Relaxed surfaces of Ca4Ir3O10 (P21/c)

Miller indices refer to the conventional cell with roughly a = 6.6 Å, b = 12.8 Å, c = 5.3 Å, beta = 111.6°. A slab's termination, or an adsorbate's site, needn't be the most stable one. Unless it was free, the lattice is the bulk crystal's, which may come from another functional.

A (011) slab (24 Ca, 18 Ir and 60 O atoms, net moment 5.3 μB), relaxed in r2SCAN with the first 34 atoms held:
102
Lattice="6.6413 0 0 1.9302 13.9527 0 0 0 28.269" pbc="T T F"
O 0.595 1.961 12.089
Ca 4.139 6.059 12.231
Ca 1.985 9.452 12.447
O 2.584 3.952 12.538
Ca 6.248 12.883 12.639
O 6.211 7.059 12.676
O 3.549 11.272 12.666
Ir 2.393 1.917 12.818
O 4.176 13.93 12.958
O 6.411 10.222 13.073
O 4.136 8.754 13.327
O 5.445 4.478 13.534
O 4.321 1.683 13.579
Ca 1.02 5.469 13.566
O 8.201 13.069 13.635
Ir 3.746 3.551 14.134
Ir 6.064 8.431 14.056
Ir 4.711 10.527 14.134
Ir 3.358 12.623 14.213
O 1.221 7.985 14.634
Ca 6.472 1.632 14.703
O 2.046 2.624 14.735
O 3.171 5.419 14.689
O 5.286 12.301 14.942
O 3.012 10.832 15.196
O 5.246 7.124 15.311
Ir 5.099 5.184 15.451
O 1.281 0.042 15.593
Ca 3.174 8.171 15.63
O 5.873 9.782 15.603
O 4.908 3.149 15.731
Ca 7.437 11.602 15.822
Ca 3.353 1.042 16.038
O 6.897 5.141 16.18
O 3.182 3.822 6.633
O 4.556 5.786 7.959
O 5.604 13.037 7.988
Ir 4.072 3.754 8.101
Ca 6.279 7.873 8.118
O 1.645 8.71 8.077
Ca 6.132 1.131 8.311
O 3.884 1.81 8.307
O 1.741 11.785 8.35
Ca 3.945 11.547 8.552
O 6.023 10.348 8.817
O 7.48 6.119 8.986
O 6.031 3.335 9.078
O 1.414 0.435 9.156
Ca 2.91 7.183 9.227
Ir 8.021 10.094 9.407
Ir 6.722 12.201 9.409
Ir 3.304 0.39 9.512
Ir 5.681 5.269 9.537
O 3.232 9.699 9.986
O 3.962 4.433 10.071
O 5.123 7.173 10.129
O 5.276 0.107 10.152
Ca 1.776 3.524 10.321
O 5.004 12.534 10.509
O 7.239 8.79 10.715
Ir 7.04 6.849 10.881
O 7.85 11.492 10.93
O 3.144 1.752 10.959
Ca 5.152 9.757 11.124
O 6.77 4.837 11.208
Ca 2.677 13.403 11.309
Ca 5.248 2.8 11.508
O 2.206 6.808 11.598
O 5.286 0.294 16.671
Ca 2.244 4.302 16.761
Ca 6.745 7.651 16.96
O 0.722 2.264 17.061
Ca 4.27 11.297 17.145
O 4.348 5.349 17.31
O 1.572 9.562 17.339
Ir 0.452 0.253 17.388
O 2.184 12.264 17.554
O 4.418 8.52 17.76
Ca 5.716 3.578 17.948
O 2.216 6.994 18.117
O 4.299 13.881 18.14
O 3.53 2.669 18.198
O 6.19 11.355 18.283
Ir 1.811 1.832 18.732
Ir 4.187 6.711 18.757
Ir 2.701 8.853 18.86
Ir 8.042 10.96 18.862
Ca 6.512 13.871 19.042
O 6.078 6.667 19.113
O 1.461 3.766 19.191
O 6.653 0.983 19.283
O 3.399 10.706 19.452
Ca 5.477 9.508 19.717
O 7.681 9.269 19.919
O 3.608 5.292 19.962
Ca 1.359 5.97 19.958
Ir 3.42 3.347 20.168
O 7.777 12.344 20.191
Ca 3.143 13.181 20.151
O 2.936 1.315 20.31
O 3.818 8.017 20.281
O 4.31 3.28 21.636

A (11-1) slab (24 Ca, 18 Ir and 60 O atoms, net moment 5.6 μB), relaxed in r2SCAN with the first 34 atoms held:
102
Lattice="6.7891 0 0 -2.1806 13.9157 0 0 0 28.1752" pbc="T T F"
O 1.248 13.752 12.001
O 0.737 7.37 12.084
O 4.901 9 12.134
Ca 3.824 11.477 12.176
Ca 1.421 0.914 12.48
O 5.992 3.278 12.586
Ca 3.808 4.34 12.665
Ir -1.014 7.293 12.919
O 5.947 0.312 13.119
O 1.828 4.555 13.6
Ca 0.331 10.874 13.578
O 3.467 1.958 13.744
O 3.865 7.05 13.72
O 2.377 9.261 13.87
O 2.338 12.006 13.908
Ir 1.857 13.897 13.888
Ir 5.452 2.028 14.088
Ir 4.361 8.986 14.088
Ir 0.077 4.075 14.288
O -0.405 5.965 14.267
O -0.443 8.71 14.305
O 0.647 2.097 14.431
O 4.857 10.921 14.455
Ca 1.603 7.098 14.597
O 0.106 13.416 14.575
O 4.956 3.743 15.057
Ir 2.947 10.678 15.256
Ca -1.874 13.632 15.51
O 4.911 0.778 15.589
Ca 2.693 3.141 15.695
Ca 4.898 6.495 16
O 3.821 8.971 16.041
O 1.196 10.602 16.091
O 0.685 4.219 16.174
O 4.655 8.427 6.87
O 2.487 10.287 7.425
O 1.174 0.261 7.666
Ca 1.028 13.467 7.936
O 3.798 4.815 8.124
Ir 3.445 8.692 8.076
O 1.215 3.349 8.156
Ca 5.758 3.335 8.398
Ca 1.617 6.147 8.399
O 3.459 1.746 8.719
Ca 4.592 12.775 9.021
Ir 1.422 1.546 9.129
O 1.77 8.579 9.236
O 0.232 11.173 9.169
O -0.356 5.481 9.269
O 6.279 1.326 9.435
Ir 2.824 3.57 9.385
Ir 2.231 10.561 9.352
O 4.366 7.599 9.488
O 2.354 12.615 9.553
Ir 4.554 5.639 9.841
O 4.129 10.706 9.976
Ca -0.852 9.304 10.107
O 2.542 5.416 10.334
O -0.678 13.854 10.285
O 4.53 3.656 10.428
O 1.75 2.666 10.846
Ir 0.625 12.37 10.752
Ca 4.775 1.428 11.005
O 1.693 10.694 11.307
Ca 0.547 4.891 11.45
Ca 2.688 8.223 11.458
O 5.192 5.901 11.692
O -0.833 11.897 11.871
O 2.767 6.075 16.304
O 3.53 12.07 16.483
Ca -0.754 9.748 16.717
Ca 1.386 13.08 16.726
O 0.241 7.277 16.868
Ca 6.128 2.628 17.17
O 2.364 1.39 17.33
Ir 1.308 5.601 17.423
O 6.374 0.4 17.747
O -0.609 12.555 17.841
O 2.612 4.117 17.89
Ca 2.786 8.667 18.068
O 4.593 7.265 18.199
Ir 4.168 12.332 18.334
O -0.42 5.356 18.622
O 4.624 2.729 18.741
O 4.356 10.372 18.687
Ir 1.29 0.486 18.791
Ir -0.298 7.41 18.823
O 0.163 9.393 18.94
O 2.289 12.49 18.906
Ir 2.692 2.51 19.046
O 1.701 6.799 19.007
Ca 4.13 5.197 19.154
O 0.655 2.31 19.456
Ca 5.145 0.72 19.777
Ca 0.316 11.824 19.776
O 2.899 0.707 20.02
Ir 5.277 9.279 20.099
O -1.865 13.157 20.052
Ca 0.905 4.504 20.24
O 2.94 3.794 20.509
O -0.554 7.684 20.75
O 4.067 9.544 21.305

A (11-1) slab (40 Ca, 30 Ir and 100 O atoms, net moment 8.9 μB), relaxed in r2SCAN with the first 34 atoms held:
170
Lattice="6.7891 0 0 -2.1806 13.9157 0 0 0 37.157" pbc="T T F"
O 3.429 12.109 16.492
O 2.918 5.726 16.575
O 0.293 7.357 16.625
Ca -0.784 9.833 16.667
Ca 1.421 13.187 16.971
O 1.383 1.634 17.077
Ca 5.988 2.696 17.156
Ir 1.167 5.65 17.41
O -0.842 12.585 17.61
O 4.008 2.912 18.091
Ca 2.511 9.23 18.069
O 5.648 0.315 18.235
O -0.743 5.407 18.211
O 4.557 7.617 18.361
O 4.519 10.363 18.399
Ir 4.037 12.253 18.378
Ir 0.843 0.384 18.578
Ir -0.247 7.342 18.578
Ir 2.257 2.431 18.778
O 1.775 4.322 18.758
O 1.737 7.067 18.796
O 2.827 0.454 18.922
O 0.248 9.278 18.946
Ca 3.783 5.454 19.088
O 2.286 11.773 19.066
O 0.347 2.1 19.547
Ir 5.128 9.035 19.747
Ca 0.306 11.988 20.001
O -1.878 13.05 20.08
Ca 4.874 1.498 20.186
Ca 0.289 4.851 20.49
O -0.787 7.328 20.532
O 3.377 8.958 20.582
O 2.866 2.576 20.665
O 4.472 8.33 6.541
O 2.551 10.183 7.359
O 1.162 0.263 7.647
Ca 1.034 13.547 7.883
Ir 3.58 8.575 7.978
O 1.205 3.31 8.136
O 3.793 4.805 8.131
Ca 5.753 3.311 8.44
Ca 1.581 6.073 8.364
O 3.461 1.75 8.724
Ca 4.555 12.82 8.977
Ir 1.42 1.52 9.142
O 0.316 11.012 9.104
O 1.967 8.465 9.158
O -0.363 5.438 9.277
O 4.586 7.601 9.301
Ir 2.315 10.475 9.25
Ir 2.8 3.562 9.385
O 2.334 12.536 9.407
O 6.27 1.298 9.452
Ir 4.543 5.657 9.832
O 4.158 10.732 9.904
O 2.517 5.425 10.29
Ca -0.846 9.401 10.263
O -0.675 13.775 10.273
O 4.487 3.693 10.455
Ir 0.651 12.253 10.667
O 1.728 2.664 10.836
Ca 4.745 1.449 11.044
O 1.767 10.607 11.196
Ca 0.563 4.924 11.476
Ca 2.566 8.263 11.52
O 5.147 5.919 11.678
O -0.761 11.574 11.76
O 1.231 13.646 11.902
O 0.714 7.305 12.146
O 4.737 8.929 12.103
Ca 3.832 11.482 12.181
Ca 1.47 1.004 12.488
O 6.058 3.288 12.573
Ca 3.9 4.365 12.788
O 5.979 0.301 12.943
Ir -1.089 7.282 12.938
O 3.517 1.972 13.438
O 1.85 4.568 13.634
Ca 0.312 10.87 13.699
O 3.805 7.06 13.765
O 2.289 9.296 13.843
Ir 1.875 13.878 13.767
O 2.326 11.997 13.867
Ir 5.473 1.989 14.011
Ir 4.279 9 14.087
Ir 0.076 4.048 14.316
O -0.466 5.936 14.28
O -0.537 8.69 14.346
O 4.815 10.939 14.448
O 0.638 2.063 14.49
O 0.106 13.439 14.495
Ca 1.557 7.071 14.582
O 4.946 3.644 15.054
Ir 2.919 10.694 15.256
O 4.86 0.755 15.509
Ca -1.867 13.625 15.484
Ca 2.681 3.094 15.66
Ca 4.866 6.585 16.015
O 3.796 8.976 16.051
O 1.162 10.656 16.103
O 0.693 4.205 16.197
O -1.188 10.48 20.96
O 5.133 4.028 21.054
O 2.498 5.709 21.106
Ca 1.428 8.099 21.142
Ca 3.614 11.59 21.497
O 3.616 0.014 21.648
Ca 1.372 1.06 21.673
Ir 3.376 3.991 21.901
O 1.348 11.04 22.103
Ca 4.737 7.613 22.575
O 6.189 1.245 22.662
O 1.48 3.745 22.709
O -1.132 12.622 22.667
O 0.042 5.995 22.811
Ir -0.57 10.637 22.841
O -0.028 8.748 22.877
Ir 2.016 5.684 23.07
Ir 0.821 12.695 23.146
O 3.969 2.688 23.29
O 4.005 5.389 23.314
Ir 4.419 0.807 23.39
O 2.49 7.624 23.392
Ca 5.983 3.815 23.458
O 4.444 10.116 23.523
O 2.777 12.712 23.719
O 2.496 0.468 24.214
Ir 0.594 7.402 24.219
Ca 2.394 10.319 24.368
O 0.236 11.396 24.584
Ca -1.965 13.68 24.669
Ca 2.462 3.203 24.976
O 5.58 7.38 25.011
O 1.557 5.755 25.054
O 5.064 1.038 25.255
O 0.266 3.111 25.397
O 1.147 8.766 25.479
Ca 3.728 6.422 25.637
Ca -1.057 9.761 25.681
O 4.528 4.077 25.961
Ca 1.55 13.235 26.113
O 4.566 12.02 26.321
Ir 5.643 2.432 26.49
O 1.808 10.991 26.702
O 0.181 0.91 26.884
Ca 0.351 5.284 26.894
O 3.778 9.26 26.867
O 2.137 3.952 27.253
Ir 1.752 9.028 27.325
O 3.961 2.148 27.75
O 0.024 13.387 27.705
Ir 3.495 11.123 27.771
Ir 3.979 4.209 27.906
O 1.709 7.084 27.856
O -0.132 9.247 27.88
O 4.327 6.22 27.999
Ir -1.915 13.165 28.015
O 5.979 3.673 28.053
Ca 1.739 1.865 28.18
O 2.834 12.935 28.433
Ca 0.542 11.374 28.717
Ca 4.713 8.612 28.793
O 2.502 9.879 29.026
O -1.699 11.374 29.021
Ir 2.714 6.109 29.179
Ca 5.26 1.138 29.274
O 0.524 0.506 29.51
O 3.743 4.501 29.798
O 1.822 6.354 30.616

A (100) slab (16 Ca, 12 Ir and 40 O atoms, net moment 3.7 μB), relaxed in r2SCAN with the first 24 atoms held:
68
Lattice="5.2558 0 0 0 13.0682 0 0 0 28.0577" pbc="T T F"
O 1.367 0.658 12.195
O 3.995 5.876 12.195
O 4.754 2.775 12.28
O 2.126 3.759 12.28
Ir 2.934 1.991 12.441
Ir 0.306 4.543 12.441
O 3.912 0.184 12.622
O 1.284 6.351 12.622
O 2.899 8.74 13.687
O 0.271 10.862 13.687
Ca 0.308 8.132 13.918
Ca 2.936 11.47 13.918
Ca 0.259 1.598 14.14
Ca 2.887 4.936 14.14
O 2.923 2.206 14.37
O 0.296 4.328 14.37
O 1.91 6.718 15.436
O 4.538 12.885 15.436
Ir 2.888 8.525 15.617
Ir 0.26 11.077 15.617
O 1.069 9.309 15.778
O 3.696 10.293 15.778
O 4.455 7.192 15.863
O 1.827 12.411 15.863
O 4.787 8.832 7.548
O 2.16 10.77 7.548
Ca 2.472 8.487 7.829
Ca 5.1 11.116 7.829
O 4.064 6.676 9.44
O 1.436 12.926 9.44
O 1.381 7.302 9.519
Ir 5.029 8.508 9.48
Ir 2.401 11.095 9.48
O 4.009 12.3 9.519
O 3.259 9.348 9.746
O 0.631 10.254 9.746
O 2.945 2.079 10.339
O 0.317 4.455 10.339
Ca 0.39 1.899 10.399
Ca 3.018 4.635 10.399
Ir 2.793 0.092 10.896
Ir 0.165 6.442 10.896
O 5.22 8.328 11.517
O 2.592 11.274 11.517
Ca 2.759 7.988 11.59
Ca 0.131 11.615 11.59
Ca 3.063 1.453 16.468
O 0.603 1.794 16.541
O 3.231 4.74 16.541
Ca 0.435 5.081 16.468
Ir 3.029 6.626 17.161
Ir 0.401 12.976 17.161
Ca 0.176 8.433 17.659
O 2.878 8.613 17.719
O 0.25 10.989 17.719
Ca 2.804 11.169 17.659
O 2.563 2.814 18.311
O 5.191 3.72 18.311
O 4.441 0.768 18.539
O 1.814 5.766 18.539
O 1.758 0.142 18.618
Ir 0.794 1.974 18.578
Ir 3.422 4.56 18.578
O 4.386 6.392 18.618
Ca 3.351 1.953 20.229
Ca 0.723 4.582 20.229
O 1.035 2.298 20.51
O 3.663 4.236 20.51

A (120) slab (24 Ca, 18 Ir and 60 O atoms, net moment 4.4 μB), relaxed in r2SCAN with the first 34 atoms held:
102
Lattice="5.2558 0 0 0.3777 17.9836 0 0 0 28.0586" pbc="T T F"
Ir 3.123 12.82 11.999
O 0.464 9.499 12.269
Ca 3.013 9.29 12.429
O 4.943 12.139 12.421
O 4.727 16.457 12.681
O 2.016 17.095 12.666
Ca 2.936 5.128 12.802
O 4.538 7.199 12.934
Ca 0.448 14.272 12.963
O 0.103 1.309 13.118
O 0.271 4.528 13.052
O 2.315 11.424 13.097
Ca 2.809 1.138 13.318
O 3.112 13.989 13.549
O 1.827 7.147 13.569
Ir 0.495 10.965 13.752
Ir 0.378 8.487 14.029
Ir 0.567 17.479 14.029
Ir 0.26 6.009 14.307
O 2.899 2.986 14.51
O 4.184 9.827 14.489
Ca 3.202 15.836 14.74
O 0.652 15.665 14.94
O 3.696 5.55 14.962
O 0.484 12.447 15.006
Ca 0.308 2.702 15.095
O 1.473 9.776 15.125
Ca 3.075 11.847 15.257
O 1.284 0.517 15.377
O 4.373 17.863 15.393
O 1.069 4.835 15.638
Ca 2.998 7.685 15.63
O 0.292 7.476 15.789
Ir 2.888 4.155 16.06
O 4.778 7.054 7.228
O 2.414 8.249 7.566
O 3.091 5.222 7.689
Ca 0.409 4.943 8.027
Ir 0.608 8.289 7.973
O 1.987 12.175 8.424
O 2.482 0.387 8.646
Ca 0.101 0.739 8.597
O 1.549 3.107 8.654
Ca 3.33 10.182 8.707
O 2.796 14.866 8.747
Ir 3.404 6.951 8.752
O 4.641 12.591 8.761
O 4.235 2.783 8.955
Ca 0.419 14.636 9.111
O 0.411 9.581 9.235
Ir 2.976 4.305 9.431
Ir 3.03 13.16 9.588
Ir 2.657 1.876 9.832
O 1.91 6.001 9.817
O 5.608 16.774 9.922
O 4.463 5.558 9.96
O 3.332 8.36 10.236
Ca 0.596 11.492 10.45
Ca 3.112 16.488 10.479
O 0.871 1.373 10.58
O 3.124 11.301 10.628
Ca 0.275 7.535 10.855
O 1.513 13.656 10.935
O 4.069 14.287 10.944
O 3.506 0.666 11.119
Ca 0.136 3.4 11.142
O 2.866 3.391 11.295
Ir 0.428 17.899 11.586
Ir 0.705 17.059 16.472
O 3.145 13.584 16.763
Ca 0.62 13.574 16.917
O 2.505 16.308 16.94
O 1.942 2.687 17.115
O 4.499 3.318 17.123
Ca 0.48 9.44 17.204
O 2.888 5.674 17.431
O 5.14 15.602 17.479
Ca 2.899 0.487 17.579
Ca 0.16 5.482 17.608
O 2.679 8.615 17.823
O 0.404 0.2 18.137
O 1.548 11.417 18.098
O 4.102 10.973 18.241
Ir 3.354 15.099 18.226
Ir 2.982 3.815 18.47
Ir 3.035 12.669 18.628
O 0.344 7.393 18.824
Ca 0.336 2.338 18.948
O 1.776 14.192 19.104
O 3.215 2.108 19.312
O 1.37 4.384 19.298
Ir 2.607 10.023 19.307
Ca 2.682 6.793 19.351
O 4.462 13.868 19.404
O 3.53 16.587 19.413
Ca 0.654 16.236 19.461
O 4.025 4.799 19.635
Ca 0.346 12.031 20.031
Ir 5.404 8.686 20.086
O 2.92 11.752 20.37
O 3.597 8.725 20.493
O 1.234 9.921 20.83

A (001) slab (24 Ca, 18 Ir and 60 O atoms, net moment 11.6 μB), relaxed in r2SCAN with the first 43 atoms held:
102
Lattice="6.6413 0 0 0 13.0682 0 0 0 29.6698" pbc="T T F"
O 4.908 6.718 11.725
Ir 1.428 1.991 11.873
Ca 2.209 8.216 12.315
O 4.281 9.309 12.383
O 2.206 11.124 12.399
Ir 2.781 0 12.533
O 3.356 1.944 12.668
O 1.281 3.759 12.684
Ca 3.353 4.852 12.751
Ir 4.134 11.077 13.194
O 0.654 6.351 13.341
O 1.081 0.658 13.421
O 5.306 4.328 13.618
Ca 5.507 1.598 13.737
Ca 5.731 8.132 13.773
O 5.932 10.862 13.892
O 3.515 7.192 14.09
O 3.943 12.885 14.169
Ir 0.463 4.543 14.317
O 1.241 8.478 14.843
O 3.316 10.293 14.827
Ca 1.244 11.386 14.76
Ir 1.816 6.534 14.977
O 0.316 2.775 15.128
O 2.39 4.59 15.112
Ca 2.387 1.682 15.195
Ir 3.168 8.525 15.638
O 6.33 0.184 15.785
O 0.116 5.876 15.865
O 4.341 2.206 16.063
Ca 4.541 4.936 16.182
Ca 4.766 11.47 16.218
O 4.967 8.74 16.336
O 2.55 12.411 16.534
O 2.978 6.718 16.614
Ir 6.139 1.991 16.761
Ca 0.279 8.216 17.204
O 2.351 9.309 17.271
O 0.276 11.124 17.287
Ir 0.851 0 17.422
O 1.425 1.944 17.556
O 5.992 3.759 17.572
Ca 1.422 4.852 17.64
O 0.421 12.805 7.435
O 4.673 11.537 7.671
O 2.904 3.459 7.933
Ir 5.262 0.284 8.007
Ca 5.139 4.278 8.004
O 5.774 2.101 8.195
Ca 1.517 1.566 8.423
O 2.727 6.303 8.371
Ir 6.378 11.216 8.518
O 3.556 0.573 8.77
O 0.465 4.78 8.958
O 1.284 10.385 9.04
O 5.574 7.312 9.208
Ca 1.135 7.959 9.17
Ir 2.307 4.593 9.339
Ca 3.253 11.455 9.735
O 5.293 10.286 9.915
Ir 3.852 6.555 9.998
O 3.2 8.44 10.043
O 4.316 4.518 10.129
O 2.062 2.831 10.242
Ca 4.331 2.033 10.383
Ir 5.112 8.53 10.745
O 1.593 0.168 10.881
O 2.124 5.988 10.911
Ca 6.514 5.05 11.332
O 6.221 2.125 11.469
O 0.267 8.759 11.464
Ca 0.036 11.374 11.559
O 4.48 12.38 11.62
Ir 2.209 11.092 18.095
O 5.752 0.644 18.312
Ca 3.611 1.695 18.349
O 5.351 6.202 18.258
O 4.058 10.961 18.538
O 3.397 4.172 18.58
Ca 3.726 7.988 18.631
O 1.499 7.173 19.109
O 1.939 12.899 19.151
Ir 5.232 4.459 19.277
Ca 5.821 11.557 19.526
O 1.444 10.382 19.729
O 5.89 8.393 19.785
Ca 0.581 1.84 19.893
O 0.564 4.54 19.946
Ir 6.45 6.455 19.964
O 5.162 2.692 20.235
Ir 1.195 8.65 20.625
Ca 2.728 4.543 20.776
O 4.686 5.767 20.826
O 2.693 2.173 20.923
O 6.06 0.253 21.149
O 3.029 8.599 21.112
Ir 4.329 1.186 21.214
Ca 1.566 11.909 21.445
O 0.666 6.989 21.663
O 0.282 9.861 21.85
Ca 5.126 8.235 21.881
O 3.496 12.834 22.001

A (11-1) slab (24 Ca, 18 Ir and 60 O atoms, net moment 9.2 μB), relaxed in r2SCAN with the first 42 atoms held:
102
Lattice="6.7891 0 0 -2.1806 13.9157 0 0 0 29.1596" pbc="T T F"
Ca 0.537 9.781 12.001
O -0.54 12.258 12.043
O 3.624 13.888 12.092
O 3.113 7.506 12.176
O 1.248 1.48 12.493
O 5.346 9.013 12.576
O 2.721 10.644 12.626
Ca 1.644 13.12 12.668
Ca 6.029 2.558 12.972
O 3.811 4.921 13.078
Ca 1.627 5.983 13.157
Ir 3.595 8.936 13.411
O 3.767 1.956 13.611
O -0.353 6.199 14.093
Ca -1.85 12.517 14.071
O 1.287 3.601 14.236
O 1.685 8.693 14.213
Ir 1.857 1.624 14.38
O 0.196 10.904 14.362
O 0.158 13.65 14.4
Ir 3.271 3.671 14.58
Ir 2.181 10.629 14.58
Ir 4.685 5.718 14.78
O 4.203 7.608 14.759
O 4.165 10.354 14.797
O 5.255 3.741 14.924
O 2.676 12.565 14.947
O 0.106 1.144 15.067
Ca -0.578 8.741 15.089
O 2.775 5.387 15.549
Ir 0.766 12.322 15.748
Ca 4.915 1.359 16.003
O 2.731 2.421 16.081
Ca 0.512 4.784 16.187
Ca 2.717 8.138 16.492
O 1.64 10.614 16.533
O -0.985 12.245 16.583
O 5.294 5.863 16.667
O 1.248 13.752 16.984
O 0.737 7.37 17.067
O 4.901 9 17.117
Ca 3.824 11.477 17.159
O 0.36 9.435 7.567
Ca -1.412 11.004 7.763
O 0.518 12.161 8.107
O 3.164 10.678 8.165
O 1.767 6.416 8.576
Ca 3.699 4.981 8.815
Ir 1.412 10.489 8.813
Ca -0.309 7.661 8.852
O 5.939 5.089 8.965
O 1.428 3.586 9.084
Ir -0.486 3.162 9.541
Ca 4.917 0.063 9.71
O 4.353 7.225 9.699
O 4.441 2.753 9.775
O -0.495 10.32 9.826
O 4.772 12.566 9.806
O -0.014 1.342 9.901
Ir 0.88 5.26 9.997
O 2.086 9.122 10.112
Ir -0.017 12.284 10.071
Ir 2.485 7.213 10.326
O 1.94 11.857 10.343
O 2.73 0.28 10.518
Ca 3.956 10.485 10.721
O 2.697 5.209 10.839
Ca 2.535 2.711 11.018
O 0.496 7.062 11.002
Ir 0.773 0.048 11.226
O -0.021 4.274 11.524
Ca 5.207 6.471 11.893
Ca 1.335 0.871 17.266
O -0.226 3.068 17.635
Ir -1.02 7.295 17.934
Ca 4.007 4.631 18.141
O 6.046 0.28 18.158
O 3.844 2.133 18.321
Ca 0.405 10.773 18.439
O 3.812 7.063 18.642
Ir 4.057 0.13 18.833
O 2.422 9.401 18.816
O 2.276 12.136 19.047
Ir 4.378 8.974 19.088
Ir 5.662 2.082 19.163
O -0.234 6.001 19.258
O 4.856 10.938 19.333
O 2.101 4.589 19.384
Ca 1.625 7.279 19.449
O -0.411 8.692 19.354
O 2.189 0.117 19.461
Ir 0.239 4.18 19.619
O 5.114 3.756 20.076
O 0.603 2.253 20.195
Ca 2.843 2.361 20.344
Ir 2.949 10.769 20.347
Ca -2.119 13.597 20.308
O 4.775 0.926 20.584
O 1.197 10.58 20.995
O 3.843 9.097 21.053
Ca -1.015 10.254 21.397
O 4.001 11.823 21.593

A (11-1) slab (40 Ca, 30 Ir and 100 O atoms, net moment 12.5 μB), relaxed in r2SCAN with the first 42 atoms held:
170
Lattice="6.7891 0 0 -2.1806 13.9157 0 0 0 38.1414" pbc="T T F"
Ca 2.717 8.138 16.492
O 1.64 10.614 16.533
O -0.985 12.245 16.583
O 5.294 5.863 16.667
O 1.248 13.752 16.984
O 0.737 7.37 17.067
O 4.901 9 17.117
Ca 3.824 11.477 17.159
Ca 1.421 0.914 17.463
O 5.992 3.278 17.569
Ca 3.808 4.34 17.648
Ir -1.014 7.293 17.902
O 5.947 0.312 18.102
O 1.828 4.555 18.583
Ca 0.331 10.874 18.561
O 3.467 1.958 18.727
O 3.865 7.05 18.704
O 2.377 9.261 18.853
O 2.338 12.006 18.891
Ir 1.857 13.897 18.871
Ir 5.452 2.028 19.071
Ir 4.361 8.986 19.071
Ir 0.077 4.075 19.271
O -0.405 5.965 19.25
O -0.443 8.71 19.288
O 0.647 2.097 19.414
O 4.857 10.921 19.438
Ca 1.603 7.098 19.58
O 0.106 13.416 19.558
O 4.956 3.743 20.04
Ir 2.947 10.678 20.239
Ca -1.874 13.632 20.493
O 4.911 0.778 20.572
Ca 2.693 3.141 20.678
Ca 4.898 6.495 20.983
O 3.821 8.971 21.024
O 1.196 10.602 21.074
O 0.685 4.219 21.157
O 3.429 12.109 21.475
O 2.918 5.726 21.558
O 0.293 7.357 21.608
Ca -0.784 9.833 21.65
O 0.26 9.28 7.569
Ca -1.51 10.879 7.771
O 3.028 10.651 8.031
O 0.418 12.042 8.14
O 1.707 6.216 8.511
Ca -0.425 7.391 8.656
Ca 3.592 4.859 8.782
O 5.87 4.944 8.781
Ir 1.346 10.355 8.766
O 1.297 3.409 9.163
Ir 6.172 3.008 9.263
O 4.315 2.707 9.468
Ca 2.502 13.727 9.495
O 6.527 1.193 9.592
O 4.281 6.999 9.679
O 4.628 12.398 9.675
O -0.53 10.223 9.838
Ir 0.722 5.129 9.981
O 2.147 8.993 9.995
Ir -0.185 12.19 10.085
Ir 2.394 7.066 10.262
O 1.746 11.672 10.345
O 2.553 0.19 10.46
O 2.541 5.056 10.849
O 0.374 7.054 10.821
Ca 3.991 10.388 10.852
Ca 2.58 2.499 11.017
Ir -1.666 13.901 11.023
O -0.17 4.56 11.683
O 3.326 13.787 11.689
Ca 0.611 9.309 11.84
Ca 5.108 6.485 11.859
O -0.887 12.298 12.012
O 2.864 7.439 12.187
O 0.94 1.445 12.282
O 5.267 8.892 12.505
O 2.581 10.524 12.607
Ca 1.493 12.897 12.623
Ca 5.976 2.826 12.94
Ca 1.49 5.672 12.949
O 3.611 2.052 13.223
O 3.832 4.987 13.152
Ir 3.493 8.84 13.412
O 1.196 3.584 14.079
Ir 1.759 1.596 14.17
O -0.365 6.184 14.189
Ca -1.822 12.477 14.17
O 1.619 8.678 14.276
O 0.166 10.939 14.336
O 0.169 13.652 14.311
Ir 3.194 3.604 14.464
Ir 2.132 10.602 14.578
Ir 4.677 5.66 14.825
O 4.171 7.548 14.77
O 4.114 10.269 14.767
O 2.679 12.551 14.894
O 0.091 1.044 14.995
O 5.142 3.63 14.974
Ca -0.631 8.743 15.069
O 2.805 5.23 15.621
Ir 0.774 12.336 15.728
O 2.642 2.273 15.89
Ca 4.92 1.331 15.975
Ca 0.543 4.81 16.194
Ca 1.391 13.161 21.947
Ca 5.983 2.724 22.166
O 1.472 1.783 22.251
Ir 1.159 5.636 22.414
O -0.872 12.742 22.52
O 4.023 3.011 23.147
Ca 2.564 9.228 23.072
O 5.761 0.426 23.168
O -0.746 5.42 23.247
Ir 4.045 12.311 23.317
O 4.608 7.702 23.374
O 4.551 10.423 23.371
Ir -0.199 7.37 23.564
Ir 0.92 0.452 23.677
O 1.765 4.319 23.83
O 1.767 7.033 23.805
O 0.314 9.294 23.865
Ir 2.355 2.46 23.972
Ca 3.755 5.495 23.971
O 2.298 11.787 23.953
O 2.918 0.471 24.062
Ir 5.229 9.131 24.729
O 0.503 2.003 24.918
O -1.898 12.984 24.989
Ca 4.928 1.23 25.202
Ca 0.444 12.299 25.192
Ca 0.44 5.075 25.518
O -0.648 7.447 25.535
O 3.456 9.08 25.637
O 3.174 2.611 25.859
O -0.93 10.532 25.955
O 2.82 5.673 26.129
Ca 1.323 8.663 26.301
Ca 3.615 11.486 26.283
O 5.397 4.184 26.452
O 2.104 13.411 26.459
Ca 1.534 1.556 27.124
Ir 3.599 4.07 27.119
Ca 4.731 7.583 27.289
O 1.56 10.917 27.32
O -0.607 12.915 27.292
O 1.561 3.866 27.681
O 0.187 6.299 27.797
Ir -0.461 10.905 27.879
Ir 2.119 5.781 28.056
O -0.213 8.978 28.146
Ir 1.211 12.842 28.161
O 2.464 7.748 28.303
O 4.376 2.863 28.549
O 4.094 5.573 28.467
O 4.442 10.972 28.463
Ca -0.568 4.244 28.646
O -0.201 1.348 28.673
Ir 4.731 1.048 28.878
O 2.817 0.647 28.978
Ir 0.588 7.616 29.375
O 2.853 13.028 29.36
Ca -1.659 13.112 29.36
Ca 2.358 10.581 29.485
O 0.226 11.756 29.63
O 1.516 5.929 30.001
O -1.095 7.32 30.11
Ca 3.443 7.092 30.37
O 1.673 8.692 30.572
